Relaxed point defects in LaCuW2O8 (P-1)

Each is one defect in a periodic cell, named by the atoms that it adds and removes. Nearby atoms may have rearranged, and its site needn't be the most stable one. Unless it was free, the lattice is the bulk crystal's, which may come from another functional.

One O vacancy (Cu8La8O63W16, charge +2), loosely relaxed in r2SCAN:
95
Lattice="7.3211 -7.4919 0.0755 -0.5101 -0.8881 -12.1035 10.554 3.2237 -6.0609" pbc="T T T"
O 8.325 1.721 -17.007
O 12.589 -2.05 -16.531
W 13.812 -5.359 -16.348
O 14.61 -4.035 -15.366
O 6.255 0.841 -15.269
O 10.639 0.569 -15.077
La 6.935 -1.528 -14.898
La 14.26 -1.624 -14.847
O 9.491 -2.005 -14.632
W 10.408 -0.649 -13.858
O 11.555 -4.02 -13.668
O 12.069 -1.37 -13.612
O 4.802 -1.3 -13.616
O 8.437 0.163 -13.537
O 8.843 -4.988 -13.147
O 13.92 -3.03 -12.578
O 6.723 -2.842 -12.612
Cu 8.538 -3.078 -12.297
W 12.143 -3.104 -12.263
W 4.956 -3.017 -12.253
O 10.57 -7.059 -12.105
O 10.483 0.334 -12.134
O 2.977 -2.24 -12.034
O 10.205 -2.238 -11.956
Cu 5.051 -6.175 -11.902
W 8.664 -6.228 -11.864
Cu 15.668 -3.234 -11.929
W 8.422 0.836 -11.803
Cu 12.21 -6.176 -11.738
O 6.881 -6.366 -11.527
O 6.666 0.899 -11.498
O 16.235 -5.004 -11.341
O 4.797 -4.269 -10.979
O 11.944 -4.308 -10.946
O 5 -1.523 -10.883
O 12.289 -1.576 -10.838
O 1.436 -0.475 -10.593
O 9.234 -5.312 -10.44
O 8.678 -0.437 -10.45
W 10.535 -1.169 -10.271
W 3.155 -1.15 -10.331
La 6.618 -7.736 -9.432
O 3.893 0.247 -9.414
O 11.156 0.294 -9.419
O 2.991 -2.428 -9.152
La 6.385 -0.403 -9.191
O 10.288 -2.395 -9.061
O 14.376 -2.79 -8.965
O 7.159 -2.766 -8.932
O 6.209 -5.423 -8.675
O 13.426 -5.446 -8.68
La 10.859 -4.875 -8.69
W 14.184 -4.061 -7.771
W 6.955 -4.041 -7.746
O 8.14 0.123 -7.651
O 15.924 -4.723 -7.585
O 8.07 -7.375 -7.518
O 8.682 -4.714 -7.515
O 5.124 -3.626 -7.188
O 12.364 -3.637 -7.178
O 5.35 -0.866 -7.075
O 12.666 -0.881 -7.123
O 10.513 1.212 -6.598
O 10.529 -6.346 -6.521
W 8.736 1.086 -6.264
W 8.75 -6.398 -6.172
Cu 12.342 1.02 -6.235
Cu 5.043 1.086 -6.212
O 7.176 -2.895 -6.066
O 14.433 -2.938 -6.073
O 6.774 1.898 -6.017
O 6.842 -5.527 -5.913
W 5.202 -2.123 -5.799
Cu 8.878 -2.052 -5.837
W 12.481 -2.106 -5.819
Cu 1.607 -1.932 -5.754
O 3.432 -2.249 -5.456
O 10.707 -2.194 -5.457
O 8.557 -0.137 -4.961
O 1.218 -0.099 -4.902
O 8.924 -4.866 -4.803
O 5.363 -3.813 -4.465
O 12.602 -3.8 -4.467
O 5.783 -1.162 -4.401
W 7.115 -4.419 -4.224
La 10.41 -3.596 -3.284
O 7.872 -3.022 -3.335
La 3.26 -3.552 -3.201
O 6.909 -5.692 -3.03
O 11.079 -5.997 -2.88
O 2.822 -1.169 -2.673
La 0.288 -0.542 -2.659
W 3.589 0.212 -1.776
O 4.901 -3.086 -1.56
O 9.054 -6.867 -1.131

One O vacancy (Cu8La8O63W16, charge +1, atomic moments summing to 0.9 μB), loosely relaxed in r2SCAN:
95
Lattice="7.3211 -7.4919 0.0755 -0.5101 -0.8881 -12.1035 10.554 3.2237 -6.0609" pbc="T T T"
O 8.329 1.722 -17
O 12.59 -2.06 -16.529
W 13.815 -5.364 -16.336
O 14.619 -4.036 -15.363
O 6.269 0.84 -15.251
O 10.577 0.581 -15.053
La 6.942 -1.539 -14.871
La 14.253 -1.627 -14.834
O 9.485 -2.023 -14.659
W 10.389 -0.669 -13.849
O 11.534 -4.013 -13.66
O 12.064 -1.368 -13.663
O 4.807 -1.304 -13.604
O 8.41 0.066 -13.474
O 8.825 -4.987 -13.138
O 13.932 -3.027 -12.623
O 6.71 -2.881 -12.607
W 4.935 -3.034 -12.266
Cu 8.53 -3.028 -12.278
W 12.157 -3.105 -12.247
O 10.567 -7.064 -12.099
O 10.472 0.334 -12.148
Cu 15.672 -3.229 -11.956
O 2.971 -2.243 -12.038
O 10.234 -2.239 -11.998
Cu 5.05 -6.177 -11.893
W 8.658 -6.24 -11.872
Cu 12.205 -6.173 -11.754
W 8.428 0.84 -11.763
O 6.876 -6.383 -11.525
O 6.664 0.922 -11.492
O 16.264 -4.984 -11.353
O 4.771 -4.279 -10.983
O 11.972 -4.322 -10.935
O 12.343 -1.572 -10.915
O 4.996 -1.536 -10.88
O 1.432 -0.491 -10.598
O 9.227 -5.328 -10.444
O 8.692 -0.324 -10.363
W 3.158 -1.153 -10.329
W 10.553 -1.2 -10.26
O 11.245 0.392 -9.493
La 6.628 -7.735 -9.417
O 3.887 0.243 -9.409
O 2.981 -2.433 -9.153
La 6.401 -0.39 -9.208
O 10.292 -2.439 -9.061
O 14.372 -2.796 -8.954
O 7.152 -2.755 -8.943
O 6.212 -5.414 -8.677
O 13.424 -5.449 -8.666
La 10.861 -4.855 -8.708
W 14.19 -4.065 -7.76
W 6.954 -4.027 -7.752
O 15.924 -4.738 -7.581
O 8.121 0.105 -7.611
O 8.083 -7.347 -7.531
O 8.684 -4.689 -7.525
O 5.123 -3.614 -7.192
O 12.367 -3.649 -7.163
O 5.359 -0.863 -7.086
O 12.649 -0.888 -7.112
O 10.51 1.194 -6.59
O 10.541 -6.317 -6.533
W 8.764 -6.376 -6.178
Cu 12.339 1.023 -6.236
Cu 5.053 1.08 -6.221
W 8.736 1.079 -6.245
O 7.177 -2.887 -6.071
O 14.434 -2.942 -6.067
O 6.778 1.894 -5.999
O 6.845 -5.518 -5.925
W 5.203 -2.11 -5.798
Cu 8.878 -2.051 -5.831
W 12.477 -2.117 -5.814
Cu 1.587 -1.968 -5.705
O 3.435 -2.214 -5.468
O 10.704 -2.206 -5.445
O 1.25 -0.085 -4.921
O 8.564 -0.137 -4.934
O 8.92 -4.853 -4.807
O 5.353 -3.8 -4.471
O 12.606 -3.807 -4.452
O 5.793 -1.145 -4.406
W 7.098 -4.421 -4.23
La 10.405 -3.583 -3.258
O 7.857 -3.032 -3.326
La 3.168 -3.56 -3.23
O 6.895 -5.71 -3.055
O 11.094 -5.981 -2.874
O 2.856 -1.155 -2.695
La 0.29 -0.606 -2.702
W 3.594 0.218 -1.78
O 4.871 -3.091 -1.568
O 9.057 -6.876 -1.143

One La vacancy (Cu8La7O64W16, charge -3), loosely relaxed in r2SCAN:
95
Lattice="7.3211 -7.4919 0.0755 -0.5101 -0.8881 -12.1035 10.554 3.2237 -6.0609" pbc="T T T"
O 8.252 1.781 -17.027
O 12.512 -2.032 -16.515
W 13.85 -5.307 -16.305
O 14.339 -3.886 -15.367
O 6.307 0.873 -15.221
O 10.556 0.356 -15.135
La 6.975 -1.51 -14.822
La 14.211 -1.55 -14.823
O 9.511 -2.193 -14.714
W 10.299 -0.76 -13.876
O 11.603 -4.061 -13.656
O 4.799 -1.361 -13.644
O 12.03 -1.418 -13.581
O 8.46 -0.314 -13.301
O 8.956 -5.079 -13.189
O 15.94 -5.038 -13.007
O 13.933 -2.957 -12.575
O 6.699 -2.947 -12.604
Cu 15.776 -3.153 -12.38
Cu 8.531 -3.214 -12.301
W 4.919 -3.053 -12.272
W 12.164 -3.101 -12.25
O 10.642 -7.079 -12.15
O 10.498 0.357 -12.162
O 10.211 -2.339 -11.958
O 2.964 -2.249 -12.043
Cu 12.306 -6.226 -11.853
W 8.562 1.171 -11.903
Cu 5.051 -6.279 -11.804
W 8.621 -6.267 -11.837
O 6.868 -6.202 -11.74
O 6.786 0.987 -11.505
O 4.704 -4.286 -10.991
O 11.989 -4.331 -10.943
O 12.262 -1.583 -10.87
O 5.009 -1.539 -10.914
O 1.493 -0.422 -10.663
O 9.212 -5.257 -10.465
O 8.688 -0.612 -10.519
W 3.147 -1.104 -10.362
O 9.162 2.039 -10.438
W 10.418 -1.202 -10.287
O 11.169 0.204 -9.397
O 3.942 0.269 -9.443
La 6.494 -0.318 -9.336
O 2.959 -2.389 -9.174
O 10.262 -2.463 -9.077
O 14.381 -2.756 -8.931
O 7.16 -2.67 -8.916
La 10.794 2.608 -8.809
O 13.443 -5.419 -8.698
O 6.141 -5.268 -8.723
La 10.846 -4.879 -8.747
W 6.936 -4.002 -7.782
W 14.177 -4.049 -7.758
O 8.112 0.174 -7.61
O 8.282 -7.396 -7.539
O 8.679 -4.664 -7.542
O 15.921 -4.668 -7.542
O 5.111 -3.551 -7.169
O 12.347 -3.613 -7.224
O 12.656 -0.891 -7.103
O 5.385 -0.826 -7.104
O 10.49 1.233 -6.598
O 10.57 -6.217 -6.539
W 8.774 -6.375 -6.234
Cu 12.314 1.037 -6.229
Cu 5.063 1.102 -6.247
W 8.715 1.151 -6.216
O 14.398 -2.916 -6.058
O 14.069 -5.557 -5.972
O 6.874 -5.51 -5.958
O 7.162 -2.859 -6.044
W 5.218 -2.054 -5.802
W 12.452 -2.126 -5.796
Cu 1.61 -1.956 -5.831
Cu 8.847 -2.009 -5.815
O 3.438 -2.157 -5.458
O 10.669 -2.2 -5.487
O 8.554 -0.093 -4.922
O 1.283 -0.042 -4.916
O 8.905 -4.787 -4.779
O 5.347 -3.765 -4.476
O 12.556 -3.837 -4.527
O 5.819 -1.093 -4.409
W 7.104 -4.394 -4.227
La 3.179 -3.585 -3.255
La 10.439 -3.638 -3.257
O 7.794 -3.015 -3.273
O 6.885 -5.697 -3.071
O 11.095 -6.056 -2.927
O 2.819 -1.216 -2.667
W 3.579 0.193 -1.78
O 4.837 -3.111 -1.576
O 9.073 -6.89 -1.149

One Cu vacancy (Cu7La8O64W16, charge -1), loosely relaxed in r2SCAN:
95
Lattice="7.3211 -7.4919 0.0755 -0.5101 -0.8881 -12.1035 10.554 3.2237 -6.0609" pbc="T T T"
O 8.316 1.72 -16.972
O 12.551 -2.055 -16.527
W 13.806 -5.359 -16.315
O 14.559 -3.97 -15.415
O 6.302 0.858 -15.205
O 10.452 0.542 -15.012
O 9.531 -2.117 -14.766
La 14.203 -1.572 -14.834
La 6.97 -1.578 -14.745
W 10.279 -0.752 -13.832
O 11.55 -4.02 -13.664
O 4.748 -1.34 -13.63
O 12.04 -1.347 -13.641
O 8.451 -0.316 -13.265
O 8.794 -5.113 -13.219
O 16.041 -5.057 -13.138
O 6.638 -2.91 -12.677
O 13.9 -2.946 -12.614
Cu 15.719 -3.15 -12.254
W 12.119 -3.056 -12.258
W 4.921 -3.049 -12.278
O 10.5 0.427 -12.163
O 10.573 -7.066 -12.1
O 2.942 -2.229 -12.023
O 10.255 -2.194 -12.046
Cu 5.035 -6.179 -11.856
W 8.631 -6.237 -11.866
W 8.553 1.206 -11.913
Cu 12.268 -6.218 -11.846
O 6.774 1.09 -11.572
O 6.86 -6.379 -11.498
O 4.757 -4.274 -10.958
O 11.961 -4.3 -10.969
O 12.289 -1.557 -10.865
O 4.998 -1.525 -10.91
O 1.439 -0.477 -10.555
O 8.682 -0.49 -10.554
O 9.233 -5.302 -10.469
O 9.13 2.168 -10.512
W 10.404 -1.168 -10.364
W 3.166 -1.117 -10.331
La 6.501 -0.325 -9.37
O 11.163 0.231 -9.44
O 3.927 0.274 -9.428
La 6.585 -7.773 -9.3
O 10.227 -2.44 -9.169
O 2.99 -2.39 -9.139
O 7.145 -2.716 -8.951
O 14.387 -2.773 -8.941
La 10.863 -4.836 -8.774
La 10.782 2.581 -8.806
O 6.217 -5.39 -8.684
O 13.445 -5.435 -8.673
W 14.196 -4.051 -7.759
W 6.959 -4.001 -7.778
O 8.22 -7.298 -7.583
O 8.127 0.14 -7.635
O 15.925 -4.698 -7.515
O 8.696 -4.64 -7.537
O 5.135 -3.586 -7.2
O 12.361 -3.641 -7.188
O 12.627 -0.893 -7.115
O 5.429 -0.841 -7.129
O 10.497 1.188 -6.576
O 10.59 -6.243 -6.535
Cu 5.088 1.061 -6.257
W 8.818 -6.346 -6.186
Cu 12.323 1.018 -6.226
W 8.722 1.084 -6.231
O 7.184 -2.886 -6.076
O 14.411 -2.931 -6.064
O 6.779 1.905 -5.989
O 6.867 -5.539 -5.939
W 5.246 -2.064 -5.821
W 12.461 -2.124 -5.816
Cu 1.65 -1.988 -5.839
Cu 8.869 -2.037 -5.808
O 3.471 -2.16 -5.486
O 10.69 -2.226 -5.469
O 1.316 -0.079 -4.959
O 8.543 -0.139 -4.931
O 8.918 -4.83 -4.817
O 5.358 -3.778 -4.481
O 12.587 -3.827 -4.461
O 5.843 -1.123 -4.421
W 7.088 -4.426 -4.239
La 3.166 -3.578 -3.263
O 7.839 -3.042 -3.335
La 10.397 -3.61 -3.225
O 6.904 -5.709 -3.059
O 11.034 -6.029 -2.873
O 2.787 -1.202 -2.681
W 3.531 0.183 -1.763
O 4.788 -3.129 -1.549
O 9.028 -6.93 -1.092

One W vacancy (Cu8La8O64W15, charge -6), loosely relaxed in r2SCAN:
95
Lattice="7.3211 -7.4919 0.0755 -0.5101 -0.8881 -12.1035 10.554 3.2237 -6.0609" pbc="T T T"
O 8.265 1.726 -16.983
O 12.535 -2.033 -16.573
W 13.766 -5.329 -16.339
O 14.454 -3.947 -15.414
O 6.255 0.862 -15.245
O 10.463 0.555 -15.059
La 9.712 -4.611 -14.901
O 9.526 -2.074 -14.801
La 6.889 -1.564 -14.817
W 10.266 -0.718 -13.878
O 11.768 -3.929 -13.74
O 4.766 -1.495 -13.724
O 12.052 -1.278 -13.647
O 8.441 -0.268 -13.31
O 16.043 -5.008 -13.169
O 9.067 -4.866 -13.013
O 6.702 -2.934 -12.731
Cu 15.792 -3.067 -12.506
O 13.947 -2.846 -12.515
W 4.969 -3.018 -12.347
W 12.16 -2.968 -12.296
O 3.454 0.234 -12.157
O 10.496 0.468 -12.185
O 10.27 -2.136 -12.084
O 2.953 -2.266 -12.038
W 8.554 1.262 -11.953
Cu 5.026 -6.245 -11.923
Cu 12.229 -6.076 -11.809
O 6.774 1.158 -11.616
Cu 8.252 -5.118 -11.373
O 6.728 -6.372 -11.3
O 4.761 -4.173 -10.958
O 11.863 -4.218 -10.996
O 5.109 -1.508 -10.981
O 12.284 -1.469 -10.875
O 8.673 -0.467 -10.601
O 1.486 -0.609 -10.458
O 9.127 2.186 -10.53
W 10.406 -1.113 -10.393
W 3.195 -1.049 -10.426
La 6.658 -7.591 -9.529
O 8.319 -4.761 -9.463
O 3.952 0.378 -9.511
La 6.475 -0.326 -9.415
O 11.119 0.271 -9.438
O 10.219 -2.402 -9.213
O 3.188 -2.346 -9.197
O 14.333 -2.765 -8.986
La 10.66 -4.829 -8.815
La 3.705 -4.686 -8.846
O 7.117 -2.548 -8.818
O 13.446 -5.431 -8.73
O 6.044 -5.47 -8.533
W 7.235 -4.125 -7.992
W 14.154 -4.043 -7.801
O 8.145 0.172 -7.668
O 8.312 -7.149 -7.608
O 15.901 -4.677 -7.555
O 5.239 -3.55 -7.318
O 8.955 -4.492 -7.16
O 12.303 -3.661 -7.249
O 12.642 -0.933 -7.177
O 5.439 -0.82 -7.217
O 10.505 1.231 -6.581
O 10.662 -6.324 -6.444
Cu 5.149 1.021 -6.267
Cu 12.349 0.968 -6.311
W 8.719 1.123 -6.26
W 8.888 -6.316 -6.134
O 7.214 -2.942 -6.111
O 14.381 -2.93 -6.112
O 6.941 -5.515 -6.003
W 5.29 -2.134 -5.989
O 6.777 1.92 -6.042
Cu 1.673 -1.974 -5.877
Cu 8.857 -2.111 -5.782
W 12.426 -2.134 -5.832
O 3.505 -2.199 -5.606
O 10.67 -2.123 -5.552
O 1.294 -0.123 -4.961
O 8.539 -0.111 -4.973
O 8.901 -4.95 -4.613
O 5.312 -3.826 -4.574
O 12.556 -3.825 -4.535
O 5.899 -1.194 -4.549
W 7.053 -4.44 -4.283
La 3.227 -3.496 -3.271
O 7.712 -3.048 -3.318
O 6.746 -5.735 -3.134
O 11.149 -6.068 -2.839
O 2.831 -1.279 -2.65
La 0.278 -0.594 -2.742
W 3.447 0.242 -1.67
O 4.844 -3.254 -1.53
O 9.01 -6.901 -1.291

One W vacancy (Cu8La8O64W15, charge -5, atomic moments summing to 1 μB), loosely relaxed in r2SCAN:
95
Lattice="7.3211 -7.4919 0.0755 -0.5101 -0.8881 -12.1035 10.554 3.2237 -6.0609" pbc="T T T"
O 8.286 1.743 -16.991
O 12.539 -2.027 -16.561
W 13.779 -5.323 -16.339
O 14.477 -3.941 -15.421
O 6.275 0.869 -15.243
O 10.465 0.545 -15.052
La 9.694 -4.61 -14.916
O 9.521 -2.089 -14.789
La 6.892 -1.556 -14.807
W 10.267 -0.732 -13.872
O 11.701 -3.964 -13.7
O 4.76 -1.492 -13.715
O 12.047 -1.308 -13.64
O 8.448 -0.276 -13.3
O 16.066 -5.015 -13.181
O 8.901 -4.894 -13.028
O 6.692 -2.923 -12.714
Cu 15.784 -3.082 -12.489
O 13.935 -2.891 -12.534
W 4.957 -3.004 -12.336
W 12.153 -2.989 -12.278
O 3.444 0.251 -12.155
O 10.507 0.456 -12.182
O 10.262 -2.151 -12.066
Cu 5.027 -6.174 -11.959
O 2.947 -2.252 -12.028
W 8.573 1.263 -11.955
Cu 12.25 -6.099 -11.809
O 6.792 1.168 -11.613
Cu 8.136 -5.097 -11.411
O 6.72 -6.344 -11.319
O 11.847 -4.237 -10.977
O 5.1 -1.496 -10.971
O 4.752 -4.157 -10.941
O 12.29 -1.491 -10.873
O 8.683 -0.46 -10.588
O 9.149 2.194 -10.54
W 10.411 -1.121 -10.382
W 3.188 -1.037 -10.413
O 1.481 -0.578 -10.445
La 6.669 -7.613 -9.499
O 8.329 -4.809 -9.532
O 3.957 0.388 -9.506
La 6.483 -0.308 -9.425
O 11.142 0.264 -9.437
O 10.223 -2.407 -9.202
O 3.175 -2.335 -9.188
O 14.353 -2.757 -8.97
O 7.131 -2.581 -8.871
La 10.709 -4.827 -8.77
La 3.688 -4.687 -8.84
O 13.447 -5.415 -8.723
O 6.055 -5.469 -8.555
W 7.207 -4.117 -7.999
W 14.175 -4.038 -7.791
O 8.145 0.175 -7.664
O 8.292 -7.174 -7.591
O 15.913 -4.674 -7.555
O 5.272 -3.565 -7.334
O 8.919 -4.489 -7.213
O 12.323 -3.653 -7.234
O 12.646 -0.933 -7.163
O 5.448 -0.824 -7.233
O 10.509 1.224 -6.581
O 10.658 -6.287 -6.486
Cu 5.148 1.019 -6.276
Cu 12.353 0.962 -6.304
W 8.725 1.118 -6.254
W 8.883 -6.317 -6.14
O 7.222 -2.937 -6.148
O 14.398 -2.925 -6.1
O 6.936 -5.519 -6.007
W 5.299 -2.125 -5.994
O 6.784 1.923 -6.036
Cu 1.682 -1.984 -5.878
Cu 8.865 -2.111 -5.799
W 12.428 -2.13 -5.818
O 3.514 -2.205 -5.634
O 10.673 -2.133 -5.535
O 1.329 -0.115 -4.963
O 8.547 -0.111 -4.965
O 8.908 -4.932 -4.643
O 5.319 -3.819 -4.583
O 5.903 -1.187 -4.561
O 12.568 -3.818 -4.521
W 7.052 -4.439 -4.292
La 3.224 -3.497 -3.262
O 7.718 -3.041 -3.339
O 6.766 -5.726 -3.133
O 11.13 -6.051 -2.824
La 0.286 -0.61 -2.743
O 2.836 -1.275 -2.649
W 3.439 0.246 -1.66
O 4.844 -3.262 -1.509
O 9.002 -6.916 -1.274

One interstitial O atom (Cu8La8O65W16, charge -2), loosely relaxed in r2SCAN:
97
Lattice="7.3211 -7.4919 0.0755 -0.5101 -0.8881 -12.1035 10.554 3.2237 -6.0609" pbc="T T T"
Cu 11.681 0.116 -17.758
O 8.355 1.753 -16.981
O 12.546 -2.183 -16.463
W 13.869 -5.291 -16.309
O 14.585 -3.889 -15.434
O 6.381 0.919 -15.195
O 10.31 0.591 -14.951
La 6.996 -1.505 -14.852
O 9.525 -2.103 -14.74
O 4.815 -1.317 -13.808
W 10.23 -0.717 -13.793
O 11.561 -3.954 -13.682
O 12.001 -1.277 -13.596
O 8.868 -5.102 -13.181
O 8.412 -0.33 -13.194
O 16.048 -5.077 -13.098
O 6.719 -2.914 -12.733
O 13.927 -2.894 -12.626
W 4.93 -2.995 -12.41
Cu 8.533 -3.22 -12.32
Cu 15.745 -3.157 -12.341
W 12.172 -3.016 -12.278
O 10.597 -7.072 -12.152
O 3.041 -2.17 -12.243
O 10.478 0.394 -12.088
O 10.173 -2.249 -12.015
W 8.675 -6.286 -11.808
Cu 5.056 -6.138 -11.823
W 8.522 1.213 -11.843
Cu 12.244 -6.211 -11.744
O 6.886 -6.365 -11.503
O 6.758 1.142 -11.505
O 5.073 -1.408 -11.182
O 4.747 -4.201 -11.072
O 11.993 -4.257 -10.985
O 12.219 -1.535 -10.885
O 9.223 -5.171 -10.507
O 8.635 -0.507 -10.504
O 1.515 -0.342 -10.533
O 9.146 2.165 -10.461
W 3.252 -1.261 -10.383
W 10.359 -1.157 -10.303
O 2.168 -2.771 -10.049
O 3.93 0.385 -9.598
O 11.135 0.201 -9.361
La 6.626 -7.74 -9.3
La 6.294 -0.421 -9.281
O 10.203 -2.461 -9.144
O 14.387 -2.778 -8.952
O 4.158 -2.009 -8.951
La 3.575 -4.392 -8.877
O 7.176 -2.725 -8.901
La 10.884 -4.9 -8.794
La 10.823 2.582 -8.759
O 6.25 -5.363 -8.691
O 13.468 -5.447 -8.662
W 14.209 -4.058 -7.764
W 6.992 -4.02 -7.733
O 8.142 0.158 -7.653
O 8.24 -7.314 -7.559
O 8.731 -4.66 -7.509
O 15.952 -4.679 -7.518
O 12.379 -3.631 -7.203
O 5.186 -3.635 -7.105
O 5.491 -0.79 -6.964
O 12.676 -0.847 -7.046
O 10.526 1.214 -6.571
O 10.612 -6.272 -6.503
W 8.735 1.108 -6.266
W 8.838 -6.362 -6.16
Cu 5.102 1.136 -6.189
O 14.439 -2.915 -6.075
O 7.214 -2.9 -6.018
O 6.815 1.94 -6.001
O 6.892 -5.555 -5.925
W 5.258 -2.103 -5.77
W 12.48 -2.135 -5.816
Cu 1.636 -2.007 -5.783
Cu 8.887 -2.028 -5.791
O 3.469 -2.209 -5.477
O 10.703 -2.244 -5.472
O 8.547 -0.117 -4.956
O 1.32 -0.097 -4.938
O 8.939 -4.851 -4.797
O 12.61 -3.876 -4.485
O 5.367 -3.829 -4.443
O 5.829 -1.204 -4.335
W 7.107 -4.437 -4.212
O 7.864 -3.056 -3.31
La 3.148 -3.587 -3.242
La 10.446 -3.631 -3.238
O 6.932 -5.723 -3.035
O 11.04 -6.008 -2.889
O 2.792 -1.197 -2.743
W 3.557 0.168 -1.799
O 4.872 -3.116 -1.683
O 9.046 -6.923 -1.119

One interstitial La atom (Cu8La9O64W16, charge +3), loosely relaxed in r2SCAN:
97
Lattice="7.3211 -7.4919 0.0755 -0.5101 -0.8881 -12.1035 10.554 3.2237 -6.0609" pbc="T T T"
O 8.355 1.741 -16.941
O 12.613 -1.961 -16.565
W 13.877 -5.264 -16.354
O 14.634 -3.886 -15.45
La 17.166 -4.629 -15.234
O 6.266 1.027 -15.182
La 6.828 -1.298 -14.958
O 10.446 0.421 -14.989
La 14.194 -1.582 -14.774
O 9.441 -2.255 -14.705
W 10.233 -0.852 -13.808
O 11.514 -4.158 -13.667
Cu 8.186 -3.493 -13.738
O 11.984 -1.482 -13.618
O 4.769 -1.294 -13.611
O 8.429 -0.367 -13.258
O 16.065 -5.106 -13.055
O 8.7 -5.076 -12.881
O 6.688 -2.806 -12.656
O 13.875 -3.062 -12.6
W 12.091 -3.165 -12.303
W 4.868 -3.016 -12.297
Cu 15.702 -3.179 -12.214
O 10.504 0.286 -12.091
O 3.268 0.385 -12.119
O 3.007 -2.267 -11.983
O 10.176 -2.319 -12.038
W 8.508 1.12 -11.877
Cu 5.09 -6.169 -11.773
Cu 12.251 -6.176 -11.823
W 8.646 -6.463 -11.723
O 6.743 1.05 -11.542
O 6.875 -6.5 -11.361
O 4.886 -4.25 -10.991
O 11.857 -4.319 -10.938
La 8.258 -3.275 -10.9
O 12.257 -1.58 -10.891
O 5.067 -1.53 -10.846
O 8.644 -0.691 -10.593
O 1.487 -0.578 -10.497
W 10.524 -1.069 -10.351
O 9.106 1.985 -10.428
O 9.181 -5.386 -10.294
W 3.27 -1.143 -10.251
O 10.153 -2.502 -9.334
La 6.506 -0.203 -9.253
O 11.161 0.238 -9.316
O 3.944 0.268 -9.342
O 3.074 -2.409 -9.065
O 14.459 -2.727 -8.983
O 7.155 -2.71 -8.859
La 10.757 2.645 -8.792
O 13.469 -5.36 -8.673
O 6.284 -5.382 -8.647
La 10.958 -4.859 -8.627
W 14.247 -3.97 -7.777
O 8.206 0.18 -7.655
W 6.953 -4.031 -7.645
O 8.285 -7.303 -7.544
O 8.712 -4.626 -7.462
O 15.958 -4.644 -7.493
O 5.125 -3.609 -7.163
O 12.415 -3.543 -7.225
O 12.709 -0.805 -7.161
O 5.415 -0.836 -7.126
O 10.532 1.246 -6.558
O 10.619 -6.236 -6.405
Cu 12.343 1.049 -6.195
Cu 5.129 1.089 -6.167
W 8.762 1.136 -6.248
W 8.835 -6.341 -6.138
O 14.462 -2.855 -6.093
O 7.172 -2.848 -6.015
O 6.814 1.954 -5.991
O 6.845 -5.516 -5.929
W 12.522 -2.02 -5.859
Cu 1.587 -1.926 -5.863
W 5.189 -2.051 -5.83
Cu 8.886 -1.993 -5.815
O 3.415 -2.17 -5.533
O 10.74 -2.159 -5.524
O 8.549 -0.102 -4.954
O 1.264 -0.074 -4.92
O 8.885 -4.817 -4.772
O 5.325 -3.751 -4.492
O 12.656 -3.728 -4.539
O 5.702 -1.061 -4.422
W 7.053 -4.388 -4.218
La 10.581 -3.69 -3.487
La 3.212 -3.557 -3.295
O 7.755 -2.951 -3.345
O 6.884 -5.643 -3.011
O 11.041 -6.027 -2.876
O 2.815 -1.186 -2.65
W 3.554 0.198 -1.756
O 4.876 -3.106 -1.579
O 9.037 -6.915 -1.068

One interstitial La atom (Cu8La9O64W16, charge +2, atomic moments summing to 0.9 μB), loosely relaxed in r2SCAN:
97
Lattice="7.3211 -7.4919 0.0755 -0.5101 -0.8881 -12.1035 10.554 3.2237 -6.0609" pbc="T T T"
O 8.352 1.735 -16.934
O 12.604 -1.982 -16.559
W 13.878 -5.263 -16.347
O 14.628 -3.884 -15.444
O 6.274 1.028 -15.173
O 10.447 0.433 -15.002
La 6.806 -1.299 -14.936
La 14.201 -1.568 -14.79
O 9.456 -2.245 -14.716
Cu 8.187 -3.488 -13.757
W 10.238 -0.842 -13.819
O 11.564 -4.135 -13.679
O 11.995 -1.455 -13.626
O 4.746 -1.325 -13.62
O 8.433 -0.361 -13.266
O 16.066 -5.099 -13.061
O 8.802 -5.05 -12.925
O 6.677 -2.817 -12.694
O 13.893 -3.023 -12.607
W 12.112 -3.143 -12.305
W 4.865 -3.017 -12.308
Cu 15.711 -3.181 -12.217
O 10.504 0.302 -12.103
O 3.263 0.368 -12.124
O 2.996 -2.269 -11.989
O 10.196 -2.304 -12.048
W 8.514 1.129 -11.878
Cu 5.069 -6.158 -11.778
Cu 12.244 -6.202 -11.822
W 8.628 -6.442 -11.699
O 6.746 1.057 -11.553
O 6.854 -6.5 -11.354
O 11.901 -4.313 -10.956
O 4.884 -4.244 -10.985
La 8.266 -3.325 -10.942
O 12.265 -1.565 -10.892
O 5.085 -1.535 -10.87
O 8.648 -0.678 -10.604
O 1.502 -0.508 -10.463
W 10.517 -1.071 -10.357
O 9.109 2.004 -10.436
O 9.212 -5.305 -10.262
W 3.27 -1.148 -10.267
O 4.008 0.279 -9.363
O 10.16 -2.494 -9.335
La 6.484 -0.223 -9.27
O 11.153 0.243 -9.325
La 6.622 -7.839 -9.181
O 3.068 -2.415 -9.081
O 14.447 -2.726 -8.969
O 7.17 -2.719 -8.865
La 10.766 2.648 -8.779
O 13.482 -5.368 -8.68
La 10.939 -4.903 -8.666
O 6.284 -5.384 -8.636
W 14.236 -3.979 -7.772
W 6.963 -4.028 -7.647
O 8.193 0.167 -7.649
O 8.278 -7.302 -7.525
O 15.952 -4.653 -7.487
O 8.715 -4.627 -7.439
O 5.13 -3.601 -7.168
O 12.407 -3.563 -7.219
O 5.416 -0.833 -7.119
O 12.68 -0.828 -7.15
O 10.523 1.234 -6.552
O 10.617 -6.241 -6.396
Cu 12.336 1.047 -6.196
Cu 5.128 1.086 -6.167
W 8.749 1.126 -6.248
W 8.836 -6.338 -6.123
O 14.451 -2.87 -6.08
O 7.169 -2.85 -6.011
O 6.812 1.947 -5.986
O 6.845 -5.515 -5.921
Cu 1.586 -1.922 -5.866
W 5.185 -2.054 -5.829
Cu 8.884 -2.007 -5.767
W 12.504 -2.047 -5.847
O 3.411 -2.166 -5.533
O 10.73 -2.19 -5.492
O 1.266 -0.073 -4.906
O 8.534 -0.103 -4.945
O 8.88 -4.822 -4.75
O 5.311 -3.754 -4.494
O 12.648 -3.751 -4.527
O 5.703 -1.067 -4.42
W 7.041 -4.389 -4.213
La 10.58 -3.734 -3.418
La 3.198 -3.551 -3.281
O 7.733 -2.945 -3.347
O 6.86 -5.642 -3.006
O 11.086 -6.047 -2.896
O 2.792 -1.201 -2.64
W 3.523 0.204 -1.755
O 4.852 -3.136 -1.57
O 9.026 -6.873 -1.126
